Relaxed structures from a DFT study of Co(CH3C(CH2)CH3)Cl adsorbed on Al/Co-terminated CoAl(110)

They can include metastable forms and reference structures, such as a clean host or a free molecule. Learned potentials proposed many of the starting structures, and made any amorphous part.

A slab (Al32C4ClCo33H8), relaxed in rev-vdW-DF2 with the first 32 atoms held:
78
Lattice="9.8332 0 0 -3.2777 9.2708 0 0 0 25" pbc="T T F"
Al 0 0 6
Co 2.458 0 6
Al 4.917 0 6
Co 7.375 0 6
Co -0.819 2.318 6
Al 1.639 2.318 6
Co 4.097 2.318 6
Al 6.555 2.318 6
Al -1.639 4.635 6
Co 0.819 4.635 6
Al 3.278 4.635 6
Co 5.736 4.635 6
Co -2.458 6.953 6
Al 0 6.953 6
Co 2.458 6.953 6
Al 4.917 6.953 6
Co 0.819 1.159 8.007
Al 3.278 1.159 8.007
Co 5.736 1.159 8.007
Al 8.194 1.159 8.007
Al 0 3.477 8.007
Co 2.458 3.477 8.007
Al 4.917 3.477 8.007
Co 7.375 3.477 8.007
Co -0.819 5.794 8.007
Al 1.639 5.794 8.007
Co 4.097 5.794 8.007
Al 6.555 5.794 8.007
Al -1.639 8.112 8.007
Co 0.819 8.112 8.007
Al 3.278 8.112 8.007
Co 5.736 8.112 8.007
Co 7.345 0.023 10.016
Co -0.819 2.318 9.989
Al 1.641 2.315 10.045
Co 4.098 2.314 10.029
Al -1.628 4.643 10.002
Co 0.844 4.618 10.008
Al 3.281 4.634 10.041
Co 5.747 4.646 9.985
Al -0.005 6.94 9.995
Co -2.458 6.955 9.985
Co 2.459 6.952 9.984
Al 4.922 6.967 10
Co -0.826 9.259 9.987
Al 6.546 9.263 10
Al 4.915 0.003 10.057
Al 6.554 2.318 10.054
Co 0.765 1.105 11.924
Co 7.439 3.526 11.937
Co -0.8 5.786 11.93
Co 4.135 5.859 11.918
Co 0.788 8.028 11.921
Co 5.723 8.125 11.934
Al 3.203 1.048 12.046
Al 5.001 3.57 12.018
Al 8.197 1.167 12.085
Al 0.01 3.475 12.104
Co 2.48 3.472 12.064
Al 1.643 5.791 12.101
Al 6.588 5.838 12.139
Al 3.272 8.1 12.078
Co 5.7 1.179 12.162
Al -1.665 8.071 12.152
Co 4.05 2.393 13.724
H 6.362 0.93 13.849
C 5.325 1.028 14.335
Cl 2.416 3.66 14.348
H 4.88 0.053 14.563
H 6.875 3.238 14.564
C 5.21 2.055 15.325
C 6.237 3.151 15.459
H 5.768 4.133 15.635
H 6.888 2.944 16.33
H 3.653 1.005 16.427
C 4.449 1.745 16.593
H 3.994 2.655 17.012
H 5.138 1.34 17.358

A slab (Al32C4ClCo33H8, net moment 1.9 μB), relaxed in rev-vdW-DF2 with the first 32 atoms held:
78
Lattice="9.8332 0 0 -3.2777 9.2708 0 0 0 25" pbc="T T F"
Al 0 0 6
Co 2.458 0 6
Al 4.917 0 6
Co 7.375 0 6
Co -0.819 2.318 6
Al 1.639 2.318 6
Co 4.097 2.318 6
Al 6.555 2.318 6
Al -1.639 4.635 6
Co 0.819 4.635 6
Al 3.278 4.635 6
Co 5.736 4.635 6
Co -2.458 6.953 6
Al 0 6.953 6
Co 2.458 6.953 6
Al 4.917 6.953 6
Co 0.819 1.159 8.007
Al 3.278 1.159 8.007
Co 5.736 1.159 8.007
Al 8.194 1.159 8.007
Al 0 3.477 8.007
Co 2.458 3.477 8.007
Al 4.917 3.477 8.007
Co 7.375 3.477 8.007
Co -0.819 5.794 8.007
Al 1.639 5.794 8.007
Co 4.097 5.794 8.007
Al 6.555 5.794 8.007
Al -1.639 8.112 8.007
Co 0.819 8.112 8.007
Al 3.278 8.112 8.007
Co 5.736 8.112 8.007
Al 0.007 0.008 10.014
Co 2.462 0.006 9.991
Co -0.814 2.321 9.991
Al 1.642 2.321 10.015
Co 4.098 2.313 9.992
Al 6.555 2.32 10.013
Co 0.815 4.634 9.992
Al 3.267 4.619 9.984
Co 5.723 4.644 10.014
Al 8.19 4.639 10.011
Co 2.472 6.942 10.011
Al 0.002 6.953 10.014
Co 7.353 6.962 10.024
Al 1.643 9.268 10.009
Co 4.111 9.256 10.022
Al 4.92 6.956 10.059
Co 5.739 1.138 11.932
Co 0.836 1.173 11.926
Co 2.469 3.49 11.928
Co 7.386 3.492 11.935
Co -0.834 5.787 11.935
Co 0.837 8.126 11.935
Co 4.058 5.74 11.983
Al 3.288 1.171 12.142
Al 8.162 1.215 12.087
Al 4.945 3.442 12.113
Al 0.011 3.486 12.14
Al 1.599 5.807 12.112
Al -1.567 8.1 12.083
Co 5.807 8.185 12.053
Al 6.556 5.776 12.184
Al 3.263 8.1 12.165
Co 4.826 6.774 13.842
Cl 5.915 8.707 14.264
H 2.972 5.134 14.794
H 4.654 4.422 14.999
C 4.026 5.319 15.013
H 2.487 7.433 15.629
C 4.402 6.415 15.815
H 6.439 5.723 16.155
C 3.356 7.389 16.302
H 3.762 8.406 16.413
C 5.668 6.341 16.638
H 6.091 7.336 16.836
H 2.994 7.069 17.297
H 5.436 5.88 17.616

A slab (Al32C4ClCo33H8, net moment 0.5 μB), relaxed in rev-vdW-DF2 with the first 32 atoms held:
78
Lattice="9.8332 0 0 -3.2777 9.2708 0 0 0 25" pbc="T T F"
Al 0 0 6
Co 2.458 0 6
Al 4.917 0 6
Co 7.375 0 6
Co -0.819 2.318 6
Al 1.639 2.318 6
Co 4.097 2.318 6
Al 6.555 2.318 6
Al -1.639 4.635 6
Co 0.819 4.635 6
Al 3.278 4.635 6
Co 5.736 4.635 6
Co -2.458 6.953 6
Al 0 6.953 6
Co 2.458 6.953 6
Al 4.917 6.953 6
Co 0.819 1.159 8.007
Al 3.278 1.159 8.007
Co 5.736 1.159 8.007
Al 8.194 1.159 8.007
Al 0 3.477 8.007
Co 2.458 3.477 8.007
Al 4.917 3.477 8.007
Co 7.375 3.477 8.007
Co -0.819 5.794 8.007
Al 1.639 5.794 8.007
Co 4.097 5.794 8.007
Al 6.555 5.794 8.007
Al -1.639 8.112 8.007
Co 0.819 8.112 8.007
Al 3.278 8.112 8.007
Co 5.736 8.112 8.007
Co 7.375 0 9.989
Co -0.794 2.3 10.008
Al 1.643 2.316 10.041
Co 4.108 2.328 9.985
Al 6.566 2.325 10.002
Co 0.82 4.634 9.985
Al 3.284 4.649 10
Co 5.736 4.637 9.985
Al 8.189 4.622 9.996
Al 4.907 6.945 10
Co 7.368 6.941 9.987
Co 2.428 6.976 10.016
Al -3.276 9.268 10.045
Co -0.818 9.267 10.029
Al 4.915 0 10.055
Al -0.001 6.956 10.057
Co 5.801 1.209 11.937
Co 2.496 3.541 11.918
Co 7.394 3.466 11.93
Co -0.85 5.711 11.921
Co 4.085 5.808 11.934
Co 5.682 8.057 11.924
Al 3.364 1.251 12.019
Al -1.713 8.001 12.046
Co 0.843 1.153 12.064
Al 8.205 1.157 12.104
Al 0.004 3.473 12.101
Al 4.949 3.52 12.14
Al 1.634 5.782 12.078
Al 3.28 8.12 12.086
Al 6.53 5.752 12.152
Co 0.784 8.132 12.163
Co 2.412 0.072 13.725
H 1.446 7.882 13.865
Cl 0.78 1.344 14.348
C 0.408 7.976 14.344
H 5.221 0.925 14.593
H -0.038 6.999 14.563
C 0.278 9 15.335
C 4.578 0.828 15.483
H 4.104 1.806 15.664
H 5.224 0.616 16.357
H -1.289 7.943 16.414
C -0.496 8.682 16.593
H 2.321 0.319 17.012
H 0.184 8.274 17.364

A slab (Al32C4ClCo33H8, net moment 1.9 μB), relaxed in rev-vdW-DF2 with the first 32 atoms held:
78
Lattice="9.8332 0 0 -3.2777 9.2708 0 0 0 25" pbc="T T F"
Al 0 0 6
Co 2.458 0 6
Al 4.917 0 6
Co 7.375 0 6
Co -0.819 2.318 6
Al 1.639 2.318 6
Co 4.097 2.318 6
Al 6.555 2.318 6
Al -1.639 4.635 6
Co 0.819 4.635 6
Al 3.278 4.635 6
Co 5.736 4.635 6
Co -2.458 6.953 6
Al 0 6.953 6
Co 2.458 6.953 6
Al 4.917 6.953 6
Co 0.819 1.159 8.007
Al 3.278 1.159 8.007
Co 5.736 1.159 8.007
Al 8.194 1.159 8.007
Al 0 3.477 8.007
Co 2.458 3.477 8.007
Al 4.917 3.477 8.007
Co 7.375 3.477 8.007
Co -0.819 5.794 8.007
Al 1.639 5.794 8.007
Co 4.097 5.794 8.007
Al 6.555 5.794 8.007
Al -1.639 8.112 8.007
Co 0.819 8.112 8.007
Al 3.278 8.112 8.007
Co 5.736 8.112 8.007
Al 4.923 0.008 10.013
Co 7.378 0.006 9.991
Al 1.638 2.32 10.013
Co 4.103 2.321 9.991
Al 6.559 2.321 10.015
Co 9.014 2.313 9.992
Co 0.806 4.643 10.014
Al 3.274 4.639 10.011
Co 5.732 4.634 9.992
Al 8.184 4.619 9.985
Co -2.445 6.942 10.011
Co 2.437 6.962 10.024
Al 4.918 6.953 10.014
Al -3.273 9.268 10.009
Co -0.806 9.256 10.022
Al 0.003 6.956 10.058
Co 0.823 1.138 11.932
Co 5.753 1.172 11.926
Co 2.47 3.491 11.934
Co 7.386 3.49 11.928
Co 4.084 5.786 11.935
Co 5.754 8.125 11.935
Co -0.857 5.74 11.983
Al 3.245 1.214 12.089
Al 8.206 1.171 12.142
Al 0.028 3.442 12.113
Al 4.928 3.485 12.14
Al 6.516 5.807 12.113
Al 3.35 8.1 12.084
Co 0.893 8.183 12.053
Al 1.641 5.775 12.185
Al -1.654 8.1 12.162
Co -0.088 6.775 13.841
Cl 0.972 8.728 14.26
H 7.926 5.086 14.778
H -0.205 4.436 15.024
C -0.865 5.31 15.016
H -2.487 7.376 15.573
C -0.542 6.428 15.81
H 1.51 5.812 16.204
C -1.628 7.376 16.26
H -1.259 8.408 16.356
C 0.707 6.407 16.663
H 1.09 7.417 16.86
H -1.995 7.065 17.257
H 0.469 5.947 17.639

A slab (Al32C4ClCo33H8, net moment 1.9 μB), relaxed in rev-vdW-DF2 with the first 32 atoms held:
78
Lattice="9.8332 0 0 -3.2777 9.2708 0 0 0 25" pbc="T T F"
Al 0 0 6
Co 2.458 0 6
Al 4.917 0 6
Co 7.375 0 6
Co -0.819 2.318 6
Al 1.639 2.318 6
Co 4.097 2.318 6
Al 6.555 2.318 6
Al -1.639 4.635 6
Co 0.819 4.635 6
Al 3.278 4.635 6
Co 5.736 4.635 6
Co -2.458 6.953 6
Al 0 6.953 6
Co 2.458 6.953 6
Al 4.917 6.953 6
Co 0.819 1.159 8.007
Al 3.278 1.159 8.007
Co 5.736 1.159 8.007
Al 8.194 1.159 8.007
Al 0 3.477 8.007
Co 2.458 3.477 8.007
Al 4.917 3.477 8.007
Co 7.375 3.477 8.007
Co -0.819 5.794 8.007
Al 1.639 5.794 8.007
Co 4.097 5.794 8.007
Al 6.555 5.794 8.007
Al -1.639 8.112 8.007
Co 0.819 8.112 8.007
Al 3.278 8.112 8.007
Co 5.736 8.112 8.007
Co 7.361 0.008 10.014
Al 9.829 0.003 10.011
Al 1.641 2.318 10.014
Co 4.11 2.306 10.011
Co 8.992 2.326 10.024
Al -1.632 4.644 10.013
Co 0.823 4.642 9.991
Al 3.282 4.633 10.009
Co 5.75 4.621 10.022
Co 2.459 6.949 9.992
Co -2.453 6.956 9.991
Al 0.003 6.957 10.015
Al 4.916 6.955 10.013
Co -0.824 9.27 9.992
Al 1.628 9.254 9.985
Al 6.558 2.32 10.059
Co 0.805 1.151 11.935
Co 2.476 3.49 11.935
Co -0.803 5.808 11.926
Co 4.101 5.773 11.932
Co 0.83 8.126 11.928
Co 5.747 8.128 11.935
Co 5.697 1.105 11.983
Al 3.238 1.172 12.112
Al 0.072 3.465 12.083
Co 7.447 3.55 12.053
Al 1.65 5.807 12.142
Al 6.523 5.851 12.087
Al -1.628 8.121 12.14
Al 3.306 8.077 12.113
Al 8.195 1.141 12.184
Al 4.902 3.464 12.165
Co 6.465 2.141 13.842
Cl 7.553 4.075 14.263
H 4.61 0.501 14.794
C 5.664 0.686 15.014
H 3.015 9.061 15.001
H 4.124 2.8 15.629
C 6.04 1.783 15.815
H 8.077 1.094 16.155
C 4.994 2.758 16.301
H 5.399 3.774 16.412
C 7.306 1.711 16.638
H 7.728 2.706 16.835
H 4.632 2.438 17.297
H 7.075 1.249 17.616
